Relaxed crystal structures

LiBeAsO4 (I-4), relaxed in r2SCAN:
{"group": "I-4", "cell": {"a": 4.497, "c": 7.336}, "sites": [["Li", "2a", 0, 0, 0], ["Be", "2c", 0, 0.5, 0.25], ["As", "2b", 0, 0, 0.5], ["O", "8g", 0.1771, 0.2605, 0.3745]]}

LiBeAsO4 (R3), relaxed in r2SCAN:
{"group": "R3", "cell": {"a": 13.258, "c": 8.791}, "sites": [["As", "9b", 0.1956, 0.9792, 0.7499], ["As", "9b", 0.8014, 0.0073, 0.2494], ["Li", "9b", 0.1921, 0.9848, 0.4169], ["Be", "9b", 0.8064, 0.0199, 0.5833], ["Be", "9b", 0.1968, 0.9917, 0.0836], ["Li", "9b", 0.8091, 0.0223, 0.9105], ["O", "9b", 0.2179, 0.1152, 0.7246], ["O", "9b", 0.7923, 0.8769, 0.2281], ["O", "9b", 0.3265, -0.013, 0.748], ["O", "9b", 0.6661, 0.988, 0.2507], ["O", "9b", 0.13, 0.9312, 0.9209], ["O", "9b", 0.8765, 0.0932, 0.1022], ["O", "9b", 0.1136, 0.8963, 0.6041], ["O", "9b", 0.8681, 0.0661, 0.4164]]}

NaBeAsO4 (R3), relaxed in r2SCAN:
{"group": "R3", "cell": {"a": 13.789, "c": 9.226}, "sites": [["As", "9b", 0.1998, 0.9823, 0.7499], ["As", "9b", 0.7934, -0.0046, 0.247], ["Na", "9b", 0.1792, 0.9882, 0.4249], ["Be", "9b", 0.8028, 0.017, 0.5805], ["Be", "9b", 0.2039, 1.0034, 0.0836], ["Na", "9b", 0.8224, 0.0211, 0.9024], ["O", "9b", 0.2265, 0.1078, 0.6857], ["O", "9b", 0.7859, 0.8748, 0.1994], ["O", "9b", 0.3207, -0.0193, 0.7498], ["O", "9b", 0.6653, 0.9815, 0.2489], ["O", "9b", 0.1466, 0.9711, 0.9187], ["O", "9b", 0.8729, 0.0971, 0.13], ["O", "9b", 0.1064, 0.8823, 0.6402], ["O", "9b", 0.8512, 0.0261, 0.4147]]}
